Relaxed structures from a DFT study of the etch step (*O)3SiF + H(g) → (*O)2SiF• + *OH (H• breaking the Si-O back bond, from the O side) on amorphous SiO2 with 4.1 OH per nm²

They can include metastable forms and reference structures, such as a clean host or a free molecule. Learned potentials proposed many of the starting structures, and made any amorphous part.

A slab (FH12O59Si29, net moment 1 μB), relaxed in r2SCAN+rVV10 with the first 34 atoms held:
101
Lattice="12.0481 0 0 -0.1842 12.0409 0 0 0 25" pbc="T T F"
H 6.495 8.504 6
H 1.397 2.37 6.221
H 5.891 4.253 6.189
H 11.44 11.547 6.235
O 0.269 11.591 6.618
O 0.771 2.226 6.933
O 8.161 3.645 7.092
H 10.633 4.226 7.212
Si 6.606 3.958 7.436
Si 6.571 8.685 7.449
Si 0.771 0.764 7.654
O 7.192 10.182 7.744
H 2.94 4.14 7.884
Si 9.444 3.98 8.027
O 5.941 2.668 8.148
O 7.549 7.546 8.092
O 5.076 8.57 8.086
O 2.237 0.405 8.21
O 6.488 5.182 8.481
O 9.145 0.083 8.704
O 11.695 0.874 8.784
O 9.067 5.368 8.81
O 3.884 10.753 8.875
O 9.703 2.679 8.951
Si 7.654 6.183 8.968
Si 7.948 10.878 9.001
Si 3.326 0.06 9.347
Si 10.2 1.178 9.301
Si 4.285 9.267 9.312
O 8.806 9.659 9.647
O 2.968 8.441 9.835
O 6.863 11.426 10.101
O 5.329 9.28 10.562
O 2.308 11.819 10.685
Si 3.016 4.296 9.33
O 3.011 5.891 9.459
O 4.474 1.164 9.659
Si 5.364 2.516 9.668
O 4.389 3.75 9.989
O 1.815 3.58 10.151
O 7.31 6.422 10.53
Si 2.847 7.019 10.573
O 6.536 2.624 10.807
O 10.332 1.088 10.903
Si 9.199 9.465 11.214
O 1.406 6.782 11.276
O 11.728 3.273 11.527
O 10.684 9.982 11.503
O 4.136 7.027 11.573
Si 1.296 3.309 11.665
O 8.993 7.955 11.712
Si 7.103 11.48 11.703
O 9.041 3.177 11.763
Si 10.455 2.364 11.904
Si 4.958 8.399 11.911
Si 7.613 2.439 12.003
Si 7.648 7.077 11.962
Si 2.002 0.274 12.142
O 7.934 0.858 12.084
O 8.187 10.364 12.103
O 1.931 1.907 12.22
O 0.323 11.779 12.364
O 6.405 7.998 12.493
O 1.69 4.568 12.636
H 4.591 1.875 12.721
Si 1.169 6.117 12.747
O 5.857 11.281 12.714
Si 11.427 10.563 12.815
O 3.966 9.252 12.854
O 7.927 6.022 13.143
O 11.707 6.144 13.337
O 2.747 11.606 13.271
O 10.719 1.834 13.396
O 0.231 9.316 13.375
O 7.165 2.779 13.537
O 1.963 7.169 13.711
O 10.354 11.224 13.869
Si 3.352 10.261 13.964
Si 1.16 8.434 14.381
H 7.995 10.303 14.426
Si 5.951 11.228 14.36
Si 10.363 0.693 14.478
Si 8.25 6.393 14.71
O 9.694 7.138 14.733
Si 7.423 1.805 14.818
O 7.131 10.221 14.848
O 6.277 0.693 14.911
O 8.829 1.022 14.908
Si 11.196 6.555 14.855
O 2.278 9.478 14.894
O 4.563 10.679 14.938
H 7.004 8.229 15.183
O 7.102 7.289 15.386
O 0.136 7.734 15.422
O 8.476 5.031 15.559
O 11.363 0.755 15.741
O 11.253 5.272 15.833
H 7.746 4.482 15.858
H 10.375 4.911 16.026
F 7.263 2.72 16.1
H 11.498 1.588 16.196

A slab (FH12O59Si29, net moment 1 μB), relaxed in r2SCAN+rVV10 with the first 34 atoms held:
101
Lattice="12.0481 0 0 -0.1842 12.0409 0 0 0 25" pbc="T T F"
H 6.495 8.504 6
H 1.397 2.37 6.221
H 5.891 4.253 6.189
H 11.44 11.547 6.235
O 0.269 11.591 6.618
O 0.771 2.226 6.933
O 8.161 3.645 7.092
H 10.633 4.226 7.212
Si 6.606 3.958 7.436
Si 6.571 8.685 7.449
Si 0.771 0.764 7.654
O 7.192 10.182 7.744
H 2.94 4.14 7.884
Si 9.444 3.98 8.027
O 5.941 2.668 8.148
O 7.549 7.546 8.092
O 5.076 8.57 8.086
O 2.237 0.405 8.21
O 6.488 5.182 8.481
O 9.145 0.083 8.704
O 11.695 0.874 8.784
O 9.067 5.368 8.81
O 3.884 10.753 8.875
O 9.703 2.679 8.951
Si 7.654 6.183 8.968
Si 7.948 10.878 9.001
Si 3.326 0.06 9.347
Si 10.2 1.178 9.301
Si 4.285 9.267 9.312
O 8.806 9.659 9.647
O 2.968 8.441 9.835
O 6.863 11.426 10.101
O 5.329 9.28 10.562
O 2.308 11.819 10.685
Si 3.018 4.299 9.329
O 3.021 5.895 9.46
O 4.469 1.164 9.659
Si 5.363 2.513 9.664
O 4.388 3.749 9.985
O 1.809 3.602 10.155
O 7.303 6.459 10.516
Si 2.856 7.022 10.572
O 6.538 2.613 10.786
O 10.347 1.102 10.902
Si 9.176 9.471 11.221
O 1.41 6.792 11.275
O 11.724 3.294 11.534
O 10.652 10.016 11.503
O 4.132 7.035 11.585
Si 1.292 3.319 11.666
O 8.997 7.961 11.742
Si 7.089 11.499 11.706
O 9.036 3.178 11.762
Si 10.452 2.377 11.91
Si 4.977 8.397 11.922
Si 7.605 2.439 11.993
Si 7.666 7.055 11.965
Si 1.994 0.287 12.133
O 7.96 0.862 12.058
O 8.14 10.346 12.109
O 1.936 1.92 12.212
O 0.31 11.807 12.348
O 6.408 7.942 12.528
O 1.688 4.579 12.646
Si 1.168 6.127 12.737
O 5.837 11.347 12.717
Si 11.4 10.608 12.805
H 4.404 3.132 12.886
O 3.998 9.255 12.878
O 7.988 5.898 13.023
O 11.703 6.149 13.33
O 0.218 9.355 13.349
O 2.735 11.611 13.258
O 10.749 1.84 13.393
O 7.077 2.787 13.485
O 1.933 7.183 13.725
O 10.339 11.255 13.874
Si 3.364 10.285 13.96
H 7.884 10.229 14.265
Si 1.138 8.477 14.354
Si 5.939 11.318 14.374
Si 10.308 0.735 14.474
Si 8.486 5.713 14.559
O 9.125 4.229 14.706
Si 7.381 1.901 14.826
O 6.226 0.782 14.927
O 8.771 1.064 14.852
Si 11.252 6.519 14.871
O 9.672 6.81 14.863
O 2.27 9.498 14.879
O 7.135 10.346 14.859
O 4.546 10.743 14.944
H 9.856 4.153 15.335
O 0.081 7.801 15.395
O 7.264 5.914 15.591
H 6.778 6.742 15.576
O 11.28 0.946 15.75
O 11.479 5.247 15.865
F 7.242 2.795 16.103
H 0.31 5.021 16.174
H 11.246 0.317 16.472

A slab (FH12O59Si29, net moment 1 μB), relaxed in r2SCAN+rVV10 with the first 34 atoms held:
101
Lattice="12.0481 0 0 -0.1842 12.0409 0 0 0 25" pbc="T T F"
H 6.495 8.504 6
H 1.397 2.37 6.221
H 5.891 4.253 6.189
H 11.44 11.547 6.235
O 0.269 11.591 6.618
O 0.771 2.226 6.933
O 8.161 3.645 7.092
H 10.633 4.226 7.212
Si 6.606 3.958 7.436
Si 6.571 8.685 7.449
Si 0.771 0.764 7.654
O 7.192 10.182 7.744
H 2.94 4.14 7.884
Si 9.444 3.98 8.027
O 5.941 2.668 8.148
O 7.549 7.546 8.092
O 5.076 8.57 8.086
O 2.237 0.405 8.21
O 6.488 5.182 8.481
O 9.145 0.083 8.704
O 11.695 0.874 8.784
O 9.067 5.368 8.81
O 3.884 10.753 8.875
O 9.703 2.679 8.951
Si 7.654 6.183 8.968
Si 7.948 10.878 9.001
Si 3.326 0.06 9.347
Si 10.2 1.178 9.301
Si 4.285 9.267 9.312
O 8.806 9.659 9.647
O 2.968 8.441 9.835
O 6.863 11.426 10.101
O 5.329 9.28 10.562
O 2.308 11.819 10.685
Si 3.017 4.294 9.33
O 3.009 5.89 9.457
O 4.473 1.164 9.659
Si 5.368 2.515 9.672
O 4.388 3.749 9.989
O 1.812 3.584 10.154
O 7.313 6.436 10.526
Si 2.851 7.018 10.571
O 6.532 2.626 10.819
O 10.333 1.091 10.904
Si 9.202 9.471 11.211
O 1.408 6.78 11.278
O 11.723 3.271 11.534
O 10.686 9.999 11.489
O 4.14 7.023 11.569
Si 1.292 3.305 11.665
O 9.005 7.963 11.715
Si 7.1 11.478 11.704
O 9.033 3.169 11.793
Si 10.449 2.36 11.914
Si 4.963 8.395 11.91
Si 7.6 2.432 12.03
Si 7.659 7.083 11.958
Si 2.007 0.274 12.143
O 7.933 0.853 12.075
O 8.189 10.364 12.104
O 1.935 1.908 12.221
O 0.328 11.784 12.366
O 6.411 7.996 12.493
O 1.685 4.562 12.644
H 4.598 1.846 12.717
Si 1.166 6.112 12.742
O 5.855 11.266 12.713
O 3.956 9.239 12.848
Si 11.429 10.568 12.804
O 7.958 6.018 13.116
O 11.704 6.121 13.342
O 0.234 9.311 13.346
O 2.751 11.603 13.272
O 10.739 1.823 13.4
O 7.138 2.749 13.559
O 1.95 7.158 13.72
O 10.367 11.214 13.877
Si 3.354 10.253 13.958
Si 1.148 8.436 14.367
H 7.978 10.282 14.36
Si 5.952 11.216 14.361
Si 10.349 0.694 14.475
Si 8.23 6.307 14.704
O 9.691 7.034 14.824
O 7.143 10.214 14.84
O 6.258 0.675 14.917
O 8.805 0.973 14.872
Si 7.409 1.795 14.856
Si 11.21 6.522 14.867
O 2.266 9.479 14.886
O 4.565 10.653 14.937
H 7.093 8.203 15.23
O 8.244 4.842 15.362
O 7.122 7.25 15.393
O 0.11 7.756 15.407
O 11.34 0.922 15.732
H -0.014 4.651 15.836
O 11.29 5.254 15.866
F 7.28 2.599 16.197
H 8.254 4.736 16.314
H 11.341 0.291 16.453

A slab (FH12O59Si29, net moment 1 μB), relaxed in r2SCAN+rVV10 with the first 34 atoms held:
101
Lattice="12.0481 0 0 -0.1842 12.0409 0 0 0 25" pbc="T T F"
H 6.495 8.504 6
H 1.397 2.37 6.221
H 5.891 4.253 6.189
H 11.44 11.547 6.235
O 0.269 11.591 6.618
O 0.771 2.226 6.933
O 8.161 3.645 7.092
H 10.633 4.226 7.212
Si 6.606 3.958 7.436
Si 6.571 8.685 7.449
Si 0.771 0.764 7.654
O 7.192 10.182 7.744
H 2.94 4.14 7.884
Si 9.444 3.98 8.027
O 5.941 2.668 8.148
O 7.549 7.546 8.092
O 5.076 8.57 8.086
O 2.237 0.405 8.21
O 6.488 5.182 8.481
O 9.145 0.083 8.704
O 11.695 0.874 8.784
O 9.067 5.368 8.81
O 3.884 10.753 8.875
O 9.703 2.679 8.951
Si 7.654 6.183 8.968
Si 7.948 10.878 9.001
Si 3.326 0.06 9.347
Si 10.2 1.178 9.301
Si 4.285 9.267 9.312
O 8.806 9.659 9.647
O 2.968 8.441 9.835
O 6.863 11.426 10.101
O 5.329 9.28 10.562
O 2.308 11.819 10.685
Si 3.018 4.298 9.328
O 3.027 5.894 9.455
O 4.47 1.163 9.657
Si 5.361 2.513 9.662
O 4.383 3.745 9.989
O 1.806 3.602 10.151
O 7.304 6.461 10.515
Si 2.858 7.02 10.568
O 6.535 2.614 10.784
O 10.344 1.102 10.903
Si 9.177 9.476 11.223
O 1.409 6.785 11.263
O 11.727 3.29 11.534
O 10.649 10.027 11.516
O 4.134 7.032 11.581
Si 1.295 3.316 11.664
O 8.999 7.965 11.742
Si 7.087 11.5 11.707
O 9.032 3.18 11.762
Si 10.45 2.379 11.909
Si 4.977 8.394 11.92
Si 7.6 2.443 11.992
Si 7.668 7.057 11.964
Si 1.997 0.286 12.135
O 7.953 0.866 12.062
O 8.14 10.35 12.109
O 1.948 1.921 12.21
O 0.311 11.812 12.359
O 6.409 7.94 12.527
O 1.693 4.577 12.642
Si 1.168 6.123 12.727
O 5.834 11.341 12.715
Si 11.394 10.62 12.821
O 3.999 9.25 12.877
O 7.993 5.899 13.02
O 11.703 6.138 13.32
O 2.738 11.606 13.258
O 10.743 1.85 13.395
O 0.202 9.361 13.371
O 7.06 2.797 13.478
O 1.93 7.186 13.709
O 10.335 11.276 13.887
Si 3.365 10.278 13.96
H 7.906 10.268 14.291
Si 1.134 8.472 14.355
Si 5.935 11.319 14.372
Si 10.291 0.757 14.483
Si 8.48 5.716 14.559
O 9.101 4.227 14.723
Si 7.359 1.913 14.82
O 6.206 0.789 14.91
O 8.75 1.078 14.852
Si 11.255 6.502 14.864
O 9.677 6.8 14.864
O 2.273 9.487 14.877
O 7.138 10.361 14.865
O 4.547 10.733 14.943
H 9.851 4.157 15.328
O 0.091 7.774 15.394
H 6.767 6.769 15.541
O 7.251 5.941 15.579
O 11.246 0.994 15.767
O 11.478 5.22 15.848
F 7.206 2.8 16.1
H 0.312 4.966 16.121
H 11.069 0.516 16.578
H 5.484 0.305 17.619

A slab (FH12O59Si29, net moment 1 μB), relaxed in r2SCAN+rVV10 with the first 34 atoms held:
101
Lattice="12.0481 0 0 -0.1842 12.0409 0 0 0 25" pbc="T T F"
H 6.495 8.504 6
H 1.397 2.37 6.221
H 5.891 4.253 6.189
H 11.44 11.547 6.236
O 0.269 11.59 6.618
O 0.771 2.226 6.933
O 8.161 3.645 7.092
H 10.634 4.226 7.212
Si 6.606 3.958 7.436
Si 6.571 8.685 7.449
Si 0.771 0.764 7.654
O 7.192 10.182 7.744
H 2.94 4.14 7.884
Si 9.444 3.98 8.027
O 5.941 2.668 8.148
O 7.549 7.546 8.092
O 5.076 8.57 8.086
O 2.237 0.405 8.21
O 6.488 5.182 8.481
O 9.145 0.083 8.704
O 11.695 0.874 8.784
O 9.067 5.368 8.81
O 3.884 10.753 8.875
O 9.703 2.679 8.951
Si 7.654 6.183 8.968
Si 7.948 10.878 9
Si 3.326 0.06 9.346
Si 10.2 1.178 9.301
Si 4.285 9.267 9.312
O 8.806 9.659 9.647
O 2.968 8.441 9.835
O 6.863 11.426 10.101
O 5.329 9.28 10.562
O 2.308 11.819 10.685
Si 2.956 4.266 9.35
O 2.963 5.865 9.488
Si 5.351 2.516 9.647
O 4.477 1.152 9.66
O 4.328 3.709 9.999
O 1.732 3.569 10.188
O 7.357 6.473 10.527
Si 2.866 7.018 10.584
O 6.606 2.64 10.65
O 10.261 1.032 10.904
Si 9.277 9.535 11.194
O 1.456 6.789 11.353
O 10.83 9.895 11.38
O 4.172 7.025 11.557
Si 1.289 3.239 11.724
Si 7.157 11.552 11.711
O 11.727 3.06 11.768
O 9.003 8.061 11.769
O 9.052 3.133 11.913
Si 4.989 8.396 11.909
Si 10.382 2.195 12.032
Si 7.512 2.57 11.994
Si 7.693 7.128 11.955
O 8.407 10.59 12.058
Si 2.068 0.265 12.158
O 7.739 0.981 12.199
O 2.038 1.889 12.254
O 0.382 11.762 12.348
O 6.432 8.003 12.504
O 1.686 4.516 12.671
Si 11.647 10.395 12.675
Si 1.219 6.071 12.789
O 5.988 11.133 12.76
O 4.001 9.222 12.881
O 8.027 6.041 13.085
O 0.596 9.191 13.073
O 6.705 3.261 13.191
O 2.821 11.599 13.28
O 11.744 6.135 13.361
O 10.469 1.478 13.474
O 2.046 7.031 13.831
H 7.202 3.688 13.906
O 10.652 10.83 13.893
Si 3.442 10.268 13.978
Si 1.294 8.406 14.317
Si 6.133 11.062 14.393
Si 10.688 0.287 14.535
Si 8.262 6.217 14.682
H 8.105 10.061 14.702
Si 11.283 6.562 14.883
O 9.719 6.905 14.915
O 2.357 9.473 14.908
O 7.168 9.889 14.863
O 4.663 10.698 14.942
O 6.767 0.436 15.026
O 8.2 4.671 15.195
O 0.107 7.895 15.303
H 7.069 8.038 15.273
O 12.007 0.689 15.385
O 7.138 7.083 15.432
O 9.361 0.194 15.473
Si 8.043 1.11 15.758
O 11.502 5.353 15.939
H 0.262 0.095 16.074
H 8.35 4.479 16.123
H 0.329 4.989 16.077
F 7.79 1.094 17.327

A slab (FH12O59Si29, net moment 1 μB), relaxed in r2SCAN+rVV10 with the first 34 atoms held:
101
Lattice="12.0481 0 0 -0.1842 12.0409 0 0 0 25" pbc="T T F"
H 6.495 8.504 6
H 1.397 2.37 6.221
H 5.891 4.253 6.189
H 11.44 11.547 6.235
O 0.269 11.591 6.618
O 0.771 2.226 6.933
O 8.161 3.645 7.092
H 10.633 4.226 7.212
Si 6.606 3.958 7.436
Si 6.571 8.685 7.449
Si 0.771 0.764 7.654
O 7.192 10.182 7.744
H 2.94 4.14 7.884
Si 9.444 3.98 8.027
O 5.941 2.668 8.148
O 7.549 7.546 8.092
O 5.076 8.57 8.086
O 2.237 0.405 8.21
O 6.488 5.182 8.481
O 9.145 0.083 8.704
O 11.695 0.874 8.784
O 9.067 5.368 8.81
O 3.884 10.753 8.875
O 9.703 2.679 8.951
Si 7.654 6.183 8.968
Si 7.948 10.878 9.001
Si 3.326 0.06 9.347
Si 10.2 1.178 9.301
Si 4.285 9.267 9.312
O 8.806 9.659 9.647
O 2.968 8.441 9.835
O 6.863 11.426 10.101
O 5.329 9.28 10.562
O 2.308 11.819 10.685
Si 2.962 4.272 9.35
O 2.987 5.869 9.489
Si 5.346 2.513 9.639
O 4.481 1.149 9.658
O 4.332 3.707 10.004
O 1.734 3.582 10.182
O 7.331 6.465 10.523
O 6.617 2.644 10.631
Si 2.866 7.021 10.585
O 10.27 1.039 10.906
Si 9.211 9.511 11.219
O 1.446 6.791 11.331
O 10.734 9.948 11.446
O 4.164 7.034 11.572
Si 1.295 3.253 11.72
Si 7.105 11.548 11.71
O 11.732 3.076 11.759
O 9 8.012 11.759
Si 7.552 2.533 11.936
O 9.057 3.159 11.861
Si 4.995 8.399 11.922
Si 10.39 2.209 12.024
Si 7.686 7.088 11.964
Si 2.038 0.275 12.146
O 8.234 10.464 12.098
O 7.821 0.956 12.159
O 2.047 1.903 12.241
O 0.336 11.813 12.28
O 6.433 7.975 12.525
O 1.688 4.535 12.662
Si 11.586 10.481 12.706
O 5.831 11.338 12.695
Si 1.2 6.085 12.773
O 4.032 9.235 12.907
O 8.025 5.948 13.04
O 0.54 9.275 13.102
O 6.763 3.14 13.205
O 11.71 6.137 13.311
O 2.763 11.58 13.264
O 10.404 1.583 13.506
O 1.991 7.075 13.807
O 10.63 10.985 13.917
Si 3.416 10.276 13.983
Si 1.242 8.446 14.313
Si 5.846 11.654 14.314
Si 10.809 0.434 14.603
H 9.427 3.827 14.611
Si 8.399 5.864 14.618
O 5.814 1.169 14.667
Si 6.684 2.556 14.73
H 7.668 10.382 14.672
Si 11.274 6.559 14.836
O 9.685 6.827 14.888
O 2.353 9.458 14.911
O 4.614 10.81 14.925
O 8.712 4.316 15.03
O 7.277 11.213 14.961
O 0.272 0.706 15.13
O 0.038 7.916 15.274
F 5.815 3.629 15.53
O 7.206 6.388 15.565
H 8.886 0.15 15.687
H 6.45 5.805 15.681
O 9.779 0.498 15.836
H 0.411 1.356 15.82
O 11.693 5.287 15.755
H 11.467 5.295 16.687

A slab (FH12O59Si29, net moment 1 μB), relaxed in r2SCAN+rVV10 with the first 34 atoms held:
101
Lattice="12.0481 0 0 -0.1842 12.0409 0 0 0 25" pbc="T T F"
H 6.495 8.504 6
H 1.397 2.37 6.221
H 5.891 4.253 6.189
H 11.44 11.547 6.235
O 0.269 11.591 6.618
O 0.771 2.226 6.933
O 8.161 3.645 7.092
H 10.633 4.226 7.212
Si 6.606 3.958 7.436
Si 6.571 8.685 7.449
Si 0.771 0.764 7.654
O 7.192 10.182 7.744
H 2.94 4.14 7.884
Si 9.444 3.98 8.027
O 5.941 2.668 8.148
O 7.549 7.546 8.092
O 5.076 8.57 8.086
O 2.237 0.405 8.21
O 6.488 5.182 8.481
O 9.145 0.083 8.704
O 11.695 0.874 8.784
O 9.067 5.368 8.81
O 3.884 10.753 8.875
O 9.703 2.679 8.951
Si 7.654 6.183 8.968
Si 7.948 10.878 9.001
Si 3.326 0.06 9.347
Si 10.2 1.178 9.301
Si 4.285 9.267 9.312
O 8.806 9.659 9.647
O 2.968 8.441 9.835
O 6.863 11.426 10.101
O 5.329 9.28 10.562
O 2.308 11.819 10.685
Si 2.961 4.271 9.35
O 2.988 5.869 9.488
Si 5.347 2.513 9.641
O 4.481 1.149 9.658
O 4.331 3.707 10.003
O 1.733 3.587 10.186
O 7.319 6.469 10.52
O 6.605 2.642 10.649
Si 2.868 7.021 10.583
O 10.278 1.04 10.903
Si 9.213 9.503 11.217
O 1.448 6.793 11.333
O 10.738 9.932 11.45
O 4.164 7.036 11.573
Si 1.288 3.252 11.722
Si 7.11 11.543 11.71
O 9.055 3.15 11.843
O 11.727 3.084 11.76
O 8.995 8.004 11.757
Si 7.557 2.527 11.945
Si 4.993 8.402 11.921
Si 10.388 2.21 12.028
Si 7.676 7.087 11.961
Si 2.033 0.273 12.145
O 8.239 10.458 12.097
O 7.827 0.948 12.16
O 2.036 1.9 12.241
O 0.34 11.791 12.29
O 6.431 7.985 12.526
O 1.687 4.533 12.669
Si 11.586 10.461 12.713
O 5.843 11.326 12.705
Si 1.208 6.086 12.772
O 4.028 9.238 12.904
O 7.996 5.942 13.034
O 0.541 9.249 13.106
O 6.781 3.113 13.234
O 11.729 6.145 13.333
O 2.762 11.587 13.269
O 10.431 1.539 13.484
O 2.015 7.063 13.81
O 10.639 10.949 13.936
Si 3.42 10.282 13.98
Si 1.259 8.433 14.313
Si 5.885 11.604 14.329
Si 10.779 0.417 14.602
Si 8.411 5.882 14.6
H 7.641 10.228 14.611
O 5.942 1.115 14.731
Si 6.795 2.516 14.757
O 8.811 4.327 14.887
Si 11.26 6.571 14.851
O 9.68 6.87 14.859
O 2.354 9.464 14.91
O 4.612 10.812 14.929
O 7.288 11.056 14.954
O 0.193 0.843 15.18
O 0.079 7.89 15.298
H 9.501 4.155 15.537
F 5.937 3.567 15.604
O 7.223 6.418 15.554
H 6.485 5.82 15.705
H 8.692 11.99 15.652
O 9.712 0.419 15.806
O 11.46 5.336 15.892
H 0.46 0.451 16.013
H 0.289 4.984 16.059
